Relaxed structures from a DFT study of these cases:
- bulk polar (Pca21) Hf0.5Zr0.5O2; ordered alloy, stress-free
- bulk tetragonal WSi2; stress-free
- a shorted capacitor of polar (Pca21) Hf0.5Zr0.5O2 (001) between Si-ended WSi2(001) electrodes; 8 cation planes thick, ordered alloy, tetragonal WSi2 strained to fit the film, abrupt single-domain model

They can include metastable forms, forms that only their symmetry keeps from distorting, and reference structures, such as a clean host or a free molecule. Many lattices were held, and may come from another functional. Learned potentials proposed many of the starting structures, and made any amorphous part.

A periodic stack of film and electrode (16 Hf, 64 O, 30 Si, 15 W and 16 Zr atoms), relaxed in r2SCAN+rVV10 with its third lattice vector free:
141
Lattice="5.2469 5.0351 0 -5.2438 5.0351 0 2.8896 -0.7097 32.8787" pbc="T T T"
Hf 5.048 4.972 0.034
Zr 2.454 2.67 0.085
O 3.38 5.931 0.65
O 0.73 1.596 0.702
O -1.854 6.017 0.702
O 0.755 6.642 0.682
O -3.887 4.019 1.045
O -1.216 3.553 1.184
O 1.369 4.036 1.248
O -1.266 8.632 1.289
Hf 0.158 2.633 2.514
Zr -2.456 4.986 2.47
Hf 0.162 7.628 2.485
Zr 2.782 4.958 2.576
O 1.935 6.708 3.148
O -0.693 0.924 3.185
O 1.937 1.667 3.153
O -0.688 5.949 3.193
O -1.39 3.603 3.733
O 1.208 9.045 3.681
O 3.864 3.579 3.779
O 1.217 4.001 3.77
Hf -0.185 4.95 5.045
Hf 5.073 4.945 5.029
Zr 2.45 7.648 5.029
Zr 2.446 2.608 5.059
O 3.291 5.906 5.645
O 0.663 1.637 5.687
O -1.948 5.911 5.678
O 0.667 6.675 5.681
O -1.238 3.566 6.277
O 4.012 3.578 6.291
O 1.361 3.996 6.288
O 1.369 9.033 6.256
Hf 0.161 2.623 7.562
Zr -2.46 4.957 7.566
Zr 2.785 4.96 7.571
Hf 0.167 7.653 7.554
O 1.942 1.669 8.171
O -0.674 5.927 8.197
O 4.574 5.923 8.191
O 1.949 6.709 8.167
O -1.375 3.574 8.809
O 3.869 3.567 8.81
O 1.221 4.005 8.811
O 1.229 9.033 8.8
Zr 2.435 2.6 10.087
Hf 5.069 4.933 10.071
Hf -0.194 4.951 10.085
Zr 2.444 7.651 10.095
O 0.621 1.655 10.684
O -1.979 5.891 10.677
O 3.281 5.881 10.675
O 0.653 6.696 10.685
O -1.269 3.571 11.339
O 4.007 3.558 11.335
O 1.337 3.998 11.329
O 1.357 9.048 11.345
Hf 0.137 2.614 12.572
Zr 2.786 4.93 12.57
Hf 0.191 7.64 12.591
Zr -2.449 4.974 12.658
O 1.94 1.735 13.101
O -0.609 5.866 13.118
O 2.02 6.722 13.108
O 4.577 5.891 13.247
O 3.871 3.53 13.85
O -1.323 3.529 13.877
O 1.223 4.006 13.875
O 1.255 9.019 13.882
Zr 2.367 2.632 15.063
Hf 5.021 4.863 15.099
Hf -0.222 4.954 15.144
Zr 2.506 7.541 15.072
O -2.14 5.756 15.25
O 0.651 6.749 15.447
O 0.604 1.588 15.686
O 3.251 5.765 15.757
O -1.386 3.444 16.447
O 3.985 3.422 16.378
O 1.268 4.014 16.388
O 1.283 8.938 16.477
Zr -2.63 5.242 17.272
O -0.62 5.644 17.298
Hf 0.11 2.621 17.536
Hf 0.201 7.403 17.478
O 2.122 2.084 17.7
Zr 2.831 4.572 17.723
O 4.806 5.688 18.115
O 2.034 6.565 18.143
Si 4.112 2.888 19.782
Si 0.918 3.955 19.8
Si -2.074 4.642 19.816
Si 5.026 5.63 19.809
Si 2.094 6.805 19.831
W 2.02 1.74 21.129
W -1.083 2.723 21.085
W 6.214 3.763 21.091
W 3.031 4.775 21.11
W -0.081 5.842 21.15
Si -2.164 4.781 22.344
Si 4.093 2.779 22.364
Si 0.961 3.763 22.352
Si 5.178 5.774 22.386
Si 2.028 6.793 22.402
Si 2.025 1.754 23.659
Si -1.129 2.762 23.672
Si 6.217 3.772 23.68
Si 3.067 4.778 23.691
Si -0.076 5.787 23.675
W 4.123 2.764 24.964
W 0.964 3.772 24.97
W -2.169 4.776 24.97
W 5.168 5.785 24.973
W 2.027 6.797 24.991
Si 2.021 1.748 26.257
Si -1.123 2.765 26.268
Si 6.231 3.784 26.282
Si 3.067 4.789 26.274
Si -0.082 5.783 26.267
Si 4.13 2.814 27.537
Si 1.001 3.771 27.55
Si -2.176 4.775 27.608
Si 5.143 5.77 27.601
Si 2.015 6.796 27.62
W 2.035 1.745 28.771
W 6.212 3.794 28.816
W 4.071 7.796 28.838
W 3.062 4.769 28.851
W -0.026 5.804 28.864
Si 4.056 2.693 30.025
Si 0.82 3.707 30.075
Si 5.264 5.897 30.185
Si -1.978 4.874 30.276
Si 2.153 6.845 30.311
O 2.672 5.392 31.047
O 3.972 2.979 31.662
O 1.064 3.378 31.687
O 1.654 7.723 31.681
Hf 2.706 4.273 32.804
Zr 5.384 6.877 32.856

A periodic stack of film and electrode (16 Hf, 64 O, 30 Si, 15 W and 16 Zr atoms), relaxed in r2SCAN+rVV10 with its third lattice vector free:
141
Lattice="5.2469 5.0351 0 -5.2438 5.0351 0 3.037 -1.0514 33.0124" pbc="T T T"
Zr 2.538 2.522 0.043
Zr 2.517 7.451 0.006
Hf -0.139 4.759 0.138
Hf -0.141 9.902 0.111
O 3.404 5.801 0.682
O 0.767 6.495 0.666
O 0.804 1.494 0.758
O -1.821 5.879 0.756
O -3.83 3.866 1.107
O -1.168 3.396 1.286
O 1.416 3.869 1.326
O -1.234 8.491 1.34
Zr -2.423 4.832 2.548
Hf 0.197 7.48 2.527
Hf 0.234 2.465 2.596
Zr 2.835 4.796 2.634
O -0.626 5.774 3.212
O 4.609 5.787 3.224
O -3.259 6.533 3.247
O 1.977 6.556 3.172
O 1.251 8.884 3.737
O -1.34 3.444 3.801
O 3.92 3.405 3.836
O 1.277 3.846 3.84
Zr 2.494 2.456 5.137
Hf -0.139 4.788 5.106
Hf 5.121 4.785 5.091
Zr 2.491 7.486 5.08
O 0.701 1.485 5.738
O -1.901 5.748 5.723
O 3.329 5.738 5.68
O 0.707 6.522 5.723
O -1.198 3.403 6.337
O 1.413 8.876 6.31
O 4.056 3.422 6.351
O 1.398 3.845 6.353
Hf 0.205 2.468 7.625
Zr -2.412 4.797 7.626
Zr 2.831 4.802 7.635
Hf 0.215 7.495 7.613
O 1.992 1.517 8.214
O -0.625 5.765 8.243
O 4.621 5.761 8.236
O 1.998 6.556 8.212
O -1.326 3.416 8.867
O 3.919 3.407 8.867
O 1.271 3.85 8.87
O 1.278 8.878 8.854
Zr 2.482 2.445 10.146
Hf -0.146 4.796 10.145
Hf 5.116 4.777 10.129
Zr 2.491 7.496 10.156
O 0.667 1.504 10.728
O -1.934 5.731 10.721
O 3.324 5.72 10.715
O 0.697 6.546 10.731
O -1.221 3.413 11.395
O 4.052 3.401 11.39
O 1.383 3.845 11.383
O 1.403 8.896 11.398
Hf 0.191 2.462 12.631
Zr 2.836 4.774 12.628
Hf 0.241 7.489 12.648
Zr -2.398 4.823 12.714
O 1.996 1.585 13.144
O 2.075 6.574 13.15
O -0.555 5.709 13.159
O 4.631 5.731 13.279
O -1.267 3.375 13.93
O 3.926 3.376 13.904
O 1.282 3.855 13.928
O 1.31 8.87 13.93
Zr 2.423 2.474 15.127
Hf 5.078 4.718 15.145
Zr 2.56 7.394 15.122
Hf -0.164 4.806 15.192
O -2.089 5.597 15.292
O 0.702 6.605 15.483
O 0.634 1.463 15.698
O 3.302 5.616 15.793
O 4.049 3.282 16.426
O 1.326 3.877 16.436
O -1.33 3.293 16.501
O 1.341 8.791 16.521
Zr -2.56 5.072 17.332
O -0.554 5.493 17.337
Hf 0.258 7.255 17.525
Hf 0.177 2.477 17.581
O 2.185 1.926 17.687
Zr 2.893 4.434 17.763
O 4.873 5.542 18.148
O 2.1 6.425 18.181
Si 4.176 2.73 19.825
Si 1.002 3.811 19.845
Si 5.097 5.487 19.843
Si -1.992 4.515 19.869
Si 2.162 6.662 19.87
W -1.004 2.584 21.116
W 6.285 3.623 21.129
W 2.106 1.592 21.175
W 3.112 4.63 21.153
W -0.001 5.697 21.202
Si 4.171 2.638 22.41
Si 1.043 3.615 22.394
Si -2.09 4.637 22.391
Si 5.25 5.631 22.423
Si 2.112 6.652 22.439
Si 2.097 1.609 23.698
Si -1.047 2.626 23.707
Si 6.296 3.631 23.715
Si 3.148 4.631 23.724
Si -0.003 5.645 23.709
W 4.189 2.615 25.047
W 1.045 3.625 25.004
W -2.107 4.642 25.043
W 5.234 5.635 25.008
W 2.135 6.662 25.017
Si 0.123 5.625 26.22
Si 1.991 1.629 26.292
Si -1.032 2.63 26.322
Si 6.291 3.634 26.308
Si 3.123 4.641 26.331
Si 4.232 2.722 27.559
Si -2.157 4.56 27.595
Si 1.025 3.638 27.67
Si 5.161 5.655 27.662
Si 2.069 6.668 27.664
O 3.889 1.038 28.174
W 6.296 3.67 28.841
W 1.949 1.56 28.894
W -1.065 2.665 28.903
W 3.154 4.61 28.918
W 0.34 5.556 29.326
Si 4.271 2.637 30.216
Si 1.065 3.395 30.298
Si 5.165 5.673 30.324
Si 2.226 6.869 30.297
Si -1.74 4.575 30.564
O 4.246 2.788 31.873
O 1.351 2.928 31.895
O 2.059 7.225 31.936
